Relaxed structures from a DFT study of S on O's site next to interstitial Zn in ZnO (P63mc)

They can include metastable forms, forms that only their symmetry keeps from distorting, and reference structures, such as a clean host or a free molecule. Many lattices were held, and may come from another functional. Learned potentials proposed many of the starting structures, and made any amorphous part.

A supercell with the defect (69 O, 1 S and 71 Zn atoms, charge +2), relaxed in r2SCAN:
141
Lattice="0 11.2078 -5.2115 8.0885 -8.4059 -5.2115 -8.0885 -8.4059 -5.2115" pbc="T T T"
Zn -0.045 -5.58 -14.616
O 0 -9.398 -13.669
O 0.047 -3.795 -13.639
Zn 3.241 -1.862 -13.032
Zn -3.246 -1.819 -12.988
Zn 0.004 -1.843 -13.005
Zn 0.017 -7.647 -12.888
Zn -1.755 -4.593 -12.907
Zn 1.766 -4.615 -12.878
O 0.041 -12.855 -11.119
O -1.622 -10.249 -11.064
O 1.634 -10.2 -11.07
O -3.219 -7.454 -11.057
O 3.204 -7.435 -11.114
O -0.002 -1.898 -11.055
O 3.178 -1.936 -11.066
O 4.684 0.784 -11.122
O -4.72 0.863 -11.111
O -1.586 0.898 -11.051
O 1.598 0.91 -11.05
O 0.003 -7.484 -10.985
O -1.615 -4.679 -11.001
O 1.615 -4.695 -10.978
O -3.201 -1.897 -11.029
Zn -6.29 1.757 -10.63
Zn 0.267 -14.587 -10.479
Zn 6.3 1.45 -10.486
Zn -1.657 -12.104 -10.428
Zn 1.701 -12.026 -10.418
Zn -0.007 -9.371 -10.381
Zn 1.618 -6.559 -10.358
Zn -1.617 -6.548 -10.378
Zn 3.243 -3.761 -10.359
Zn -3.252 -3.747 -10.38
Zn 0.001 -3.737 -10.38
Zn 4.786 -1.063 -10.416
Zn -4.821 -0.987 -10.432
Zn -1.599 -0.95 -10.396
Zn 1.606 -0.948 -10.419
Zn -3.159 1.861 -10.424
Zn 0.003 1.857 -10.411
Zn 3.184 1.872 -10.423
O -1.61 -12.168 -8.456
O 1.616 -12.152 -8.454
O -3.199 -9.34 -8.459
O 3.219 -9.322 -8.466
O 4.825 -6.536 -8.51
O -6.443 -3.735 -8.468
O 6.445 -3.748 -8.468
O -4.866 -0.908 -8.465
O 4.855 -0.929 -8.451
O -6.574 1.918 -8.526
O -3.249 1.872 -8.451
O 3.255 1.868 -8.452
O -4.821 4.675 -8.456
O -1.611 4.68 -8.455
O 0.005 -9.354 -8.426
O -4.841 -6.556 -8.426
O -1.609 -6.535 -8.42
O 1.616 -6.54 -8.405
O -3.237 -3.733 -8.418
O 0 -3.732 -8.421
O 3.234 -3.732 -8.403
O -1.615 -0.934 -8.423
O 1.623 -0.937 -8.449
O 6.544 1.848 -8.433
O 0 1.862 -8.43
O 1.607 4.67 -8.449
O 4.78 4.704 -8.369
Zn -4.809 -10.281 -7.891
Zn 4.818 -10.295 -7.899
Zn -4.868 0.947 -7.863
Zn -1.604 -10.291 -7.81
Zn 1.626 -10.275 -7.806
Zn -3.215 -7.483 -7.815
Zn -0.001 -7.489 -7.801
Zn 3.242 -7.467 -7.8
Zn -4.848 -4.686 -7.821
Zn -1.613 -4.665 -7.803
Zn 1.608 -4.67 -7.794
Zn 4.847 -4.695 -7.815
Zn -6.446 -1.892 -7.822
Zn -3.246 -1.858 -7.829
Zn 0.012 -1.865 -7.806
Zn 3.227 -1.861 -7.795
Zn 6.45 -1.9 -7.819
Zn -1.621 0.935 -7.814
Zn 1.624 0.925 -7.826
Zn 4.832 0.918 -7.798
Zn -3.2 3.742 -7.826
Zn -0.007 3.739 -7.833
Zn 3.173 3.716 -7.778
Zn -1.626 6.541 -7.83
Zn 1.622 6.536 -7.838
O -3.262 -1.866 -5.854
O -3.246 3.753 -5.858
O 0 3.757 -5.857
O 1.647 6.524 -5.859
O -6.436 -7.492 -5.796
O -3.214 -7.493 -5.84
O -0.022 -7.493 -5.831
O 3.177 -7.473 -5.829
S 6.513 -7.5 -5.821
O -4.866 -4.682 -5.84
O -1.618 -4.666 -5.832
O 1.602 -4.667 -5.821
O 4.821 -4.626 -5.839
O 0.02 -1.869 -5.833
O 3.23 -1.829 -5.821
O -1.621 0.937 -5.825
O 1.638 0.931 -5.85
O 3.243 3.715 -5.816
O -1.624 6.547 -5.845
O 0.036 9.307 -5.8
Zn -1.621 -0.963 -5.282
Zn -3.262 1.886 -5.276
Zn 0.027 1.886 -5.286
Zn -4.781 -6.535 -5.21
Zn -1.612 -6.528 -5.217
Zn 1.56 -6.53 -5.212
Zn -3.237 -3.736 -5.239
Zn -0.011 -3.732 -5.199
Zn 3.197 -3.695 -5.228
Zn -4.84 -0.877 -5.228
Zn 1.608 -0.917 -5.187
Zn 4.86 -0.915 -5.218
Zn 3.242 1.854 -5.19
Zn -1.623 4.667 -5.234
Zn 1.628 4.66 -5.228
Zn 0.03 7.393 -5.217
Zn 4.641 -6.42 -5.103
O -3.243 -3.757 -3.263
O 3.235 -3.74 -3.251
O -1.628 -0.988 -3.294
O 0.044 1.903 -3.298
O -0.001 -3.734 -3.219
O 1.62 -0.93 -3.184
Zn -1.602 0.927 -2.911
Zn 0.003 3.776 -2.685
Zn -0.011 -1.876 -2.626
Zn 1.615 0.952 -2.618
